Relaxed structures: R-3 CrGeTe3(0001) on F-43m BAs(111)B

1 cell of CrGeTe3(0001) on 4 of BAs(111)B, with [2-1-10] along [10-1]; the film is strained by −1.7% and −1.7% in the plane and +1.8% along its normal. The learned potential PET-MAD placed the film on the substrate, for up to three pairs of terminations. DFT then relaxed up to 6 Å on each side of the interface, with the rest of the substrate held and the rest of the film rigid, and the same atoms of each slab alone.

The interface (32 As, 32 B, 8 Cr, 8 Ge and 24 Te atoms), relaxed in r2SCAN+rVV10:
104
Lattice="6.7606 0 0 -3.3803 5.8548 0 0 0 64" pbc="T T F"
As -1.674 2.947 7.192
B -0.211 2.083 8.696
B 3.572 2.063 8.657
B -1.692 4.636 8.737
B 1.7 4.904 8.955
As 0.039 0.035 9.206
As 3.367 0.016 9.186
As 1.701 2.938 9.188
As 5.035 2.926 9.838
B 0.003 0.011 11.403
B 3.381 0.011 11.389
B 1.686 2.923 11.41
B -1.682 2.917 11.742
As 1.698 0.974 12.116
As 5.068 0.943 12.176
As 0.018 3.933 12.172
As 3.363 3.914 12.171
B 1.69 0.976 14.233
B 5.07 0.976 14.233
B 0 3.903 14.233
B 3.38 3.903 14.233
As 0 1.952 14.923
As 3.38 1.952 14.923
As -1.69 4.879 14.923
As 1.69 4.879 14.923
B 0 1.952 16.993
B 3.38 1.952 16.993
B -1.69 4.879 16.993
B 1.69 4.879 16.993
As 0 0 17.683
As 3.38 0 17.683
As -1.69 2.927 17.683
As 1.69 2.927 17.683
B 0 0 19.753
B 3.38 0 19.753
B -1.69 2.927 19.753
B 1.69 2.927 19.753
As 1.69 0.976 20.443
As 5.07 0.976 20.443
As 0 3.903 20.443
As 3.38 3.903 20.443
B 1.69 0.976 22.513
B 5.07 0.976 22.513
B 0 3.903 22.513
B 3.38 3.903 22.513
As 0 1.952 23.203
As 3.38 1.952 23.203
As -1.69 4.879 23.203
As 1.69 4.879 23.203
B 3.378 1.949 25.158
B -0.001 1.941 25.321
B -1.699 4.882 25.322
B 1.695 4.88 25.321
As 3.378 0.049 25.96
As 1.732 2.898 25.961
As 5.026 2.9 25.957
As 3.377 5.853 26.027
B 3.38 0.911 27.84
B 2.479 2.465 27.842
B 4.274 2.469 27.838
B 0.004 0.003 28.085
As 1.639 0.947 29.07
As 5.117 0.951 29.051
As 3.385 3.957 29.05
Te 0.241 3.577 32.077
Te 3.608 2.069 32.161
Te 3.234 5.743 32.172
Ge -1.008 5.733 32.694
Cr -1.014 1.856 33.871
Cr 2.344 3.794 33.889
Ge -1.017 5.745 35.074
Te 1.095 2.06 35.635
Te 4.487 3.569 35.63
Te 1.493 5.764 35.634
Te 3.249 1.824 39.147
Te 0.212 4.014 39.147
Te -3.134 5.55 39.147
Ge -1.018 1.844 39.692
Cr 2.363 3.796 40.883
Cr -1.018 5.748 40.927
Ge -1.018 1.844 42.118
Te 1.476 1.864 42.663
Te -2.282 3.994 42.663
Te 1.133 5.529 42.663
Te 0.212 0.111 46.205
Te 3.627 1.646 46.205
Te -0.131 3.776 46.205
Ge 2.363 3.796 46.75
Cr -1.018 5.748 47.941
Cr -1.018 1.844 47.985
Ge 2.363 3.796 49.176
Te 4.479 0.091 49.721
Te 1.133 1.626 49.721
Te -1.904 3.816 49.721
Te 3.592 2.062 53.263
Te 0.247 3.598 53.263
Te 3.249 5.728 53.263
Ge -1.018 5.748 53.808
Cr -1.018 1.844 54.999
Cr 2.363 3.796 55.043
Ge -1.018 5.748 56.234
Te 1.099 2.043 56.779
Te 4.513 3.578 56.779
Te 1.476 5.768 56.779

The strained slab of R-3 CrGeTe3(0001) alone (8 Cr, 8 Ge and 24 Te atoms), relaxed in r2SCAN+rVV10:
40
Lattice="6.7606 0 0 -3.3803 5.8548 0 0 0 38.4" pbc="T T F"
Te 3.614 2.069 6.883
Te 0.241 3.578 6.886
Te 3.237 5.744 6.886
Ge -1.015 5.749 7.463
Cr -1.018 1.844 8.63
Cr 2.364 3.796 8.643
Ge -1.017 5.748 9.841
Te 1.099 2.063 10.39
Te 4.496 3.568 10.392
Te 1.495 5.756 10.391
Te 3.248 1.825 13.913
Te 0.211 4.015 13.913
Te -3.134 5.55 13.913
Ge -1.018 1.845 14.458
Cr 2.362 3.797 15.649
Cr -1.018 5.748 15.693
Ge -1.018 1.845 16.884
Te 1.476 1.865 17.429
Te -2.283 3.995 17.429
Te 1.132 5.53 17.429
Te 0.211 0.111 20.971
Te 3.626 1.647 20.971
Te -0.132 3.777 20.971
Ge 2.362 3.797 21.516
Cr -1.018 5.748 22.707
Cr -1.018 1.845 22.751
Ge 2.362 3.797 23.942
Te 4.478 0.091 24.487
Te 1.132 1.627 24.487
Te -1.905 3.817 24.487
Te 3.592 2.063 28.029
Te 0.246 3.599 28.029
Te 3.248 5.728 28.029
Ge -1.018 5.748 28.574
Cr -1.018 1.845 29.765
Cr 2.362 3.797 29.809
Ge -1.018 5.748 31
Te 1.098 2.043 31.545
Te 4.513 3.579 31.545
Te 1.475 5.768 31.545

The interface (32 As, 32 B, 8 Cr, 8 Ge and 24 Te atoms), relaxed in r2SCAN+rVV10:
104
Lattice="6.7606 0 0 -3.3803 5.8548 0 0 0 61.44" pbc="T T F"
B 1.694 1.057 6.743
B 0.07 3.866 6.742
B 3.316 3.871 6.744
As -0.113 1.885 6.885
As 3.495 1.893 6.883
As -1.687 4.883 6.944
As 1.692 5.016 6.883
B -0.004 1.949 9.033
B 3.39 1.949 9.033
B 1.693 4.89 9.032
B -1.687 4.881 9.09
As -0.001 0.005 9.739
As 3.387 0.005 9.738
As -1.688 2.926 9.738
As 1.693 2.931 9.724
B 0 0 11.796
B 3.38 0 11.796
B -1.69 2.927 11.796
B 1.69 2.927 11.796
As 1.69 0.976 12.486
As 5.07 0.976 12.486
As 0 3.903 12.486
As 3.38 3.903 12.486
B 1.69 0.976 14.556
B 5.07 0.976 14.556
B 0 3.903 14.556
B 3.38 3.903 14.556
As 0 1.952 15.246
As 3.38 1.952 15.246
As -1.69 4.879 15.246
As 1.69 4.879 15.246
B 0 1.952 17.316
B 3.38 1.952 17.316
B -1.69 4.879 17.316
B 1.69 4.879 17.316
As 0 0 18.006
As 3.38 0 18.006
As -1.69 2.927 18.006
As 1.69 2.927 18.006
B 0 0 20.076
B 3.38 0 20.076
B -1.69 2.927 20.076
B 1.69 2.927 20.076
As 1.69 0.976 20.766
As 5.07 0.976 20.766
As 0 3.903 20.766
As 3.38 3.903 20.766
B 5.073 0.998 22.827
B -0.021 3.889 22.829
B 3.402 3.891 22.828
B 1.694 0.975 22.858
As 1.69 4.877 23.383
As 0.003 1.948 23.566
As 3.385 1.952 23.569
As -1.69 4.88 23.567
B 1.686 4.875 25.334
B -0.074 1.992 25.67
B 3.469 2.001 25.674
B -1.691 4.797 25.672
As 1.694 2.958 26.305
As 0.031 5.841 26.309
As 3.335 5.829 26.312
As -1.675 2.938 26.532
B 1.674 4.87 27.115
Te 1.316 0.189 29.99
Te 4.261 2.337 30.033
Te 1.292 4.548 30.055
Ge 0.026 2.349 30.547
Cr 3.411 0.414 31.805
Cr 3.432 4.313 31.768
Ge 0.039 2.365 32.937
Te 5.561 0.187 33.523
Te 2.542 2.382 33.526
Te -1.226 4.521 33.535
Te 1.269 0.629 37.046
Te 4.684 2.164 37.046
Te 0.926 4.294 37.046
Ge 3.42 4.314 37.59
Cr 3.42 0.411 38.781
Cr 0.04 2.362 38.826
Ge 3.42 4.314 40.017
Te 5.536 0.609 40.561
Te 2.19 2.144 40.561
Te -0.847 4.334 40.561
Te 0.926 0.391 44.104
Te 4.65 2.58 44.104
Te 1.304 4.116 44.104
Ge 3.42 0.411 44.648
Cr 0.04 2.362 45.839
Cr 3.42 4.314 45.884
Ge 3.42 0.411 47.075
Te 5.914 0.431 47.619
Te 2.156 2.56 47.619
Te -1.19 4.096 47.619
Te 1.304 0.213 51.162
Te 4.307 2.342 51.162
Te 1.269 4.532 51.162
Ge 0.04 2.362 51.706
Cr 3.42 0.411 52.942
Cr 3.42 4.314 52.897
Ge 0.04 2.362 54.133
Te 5.571 0.193 54.677
Te 2.534 2.382 54.677
Te -1.224 4.512 54.677
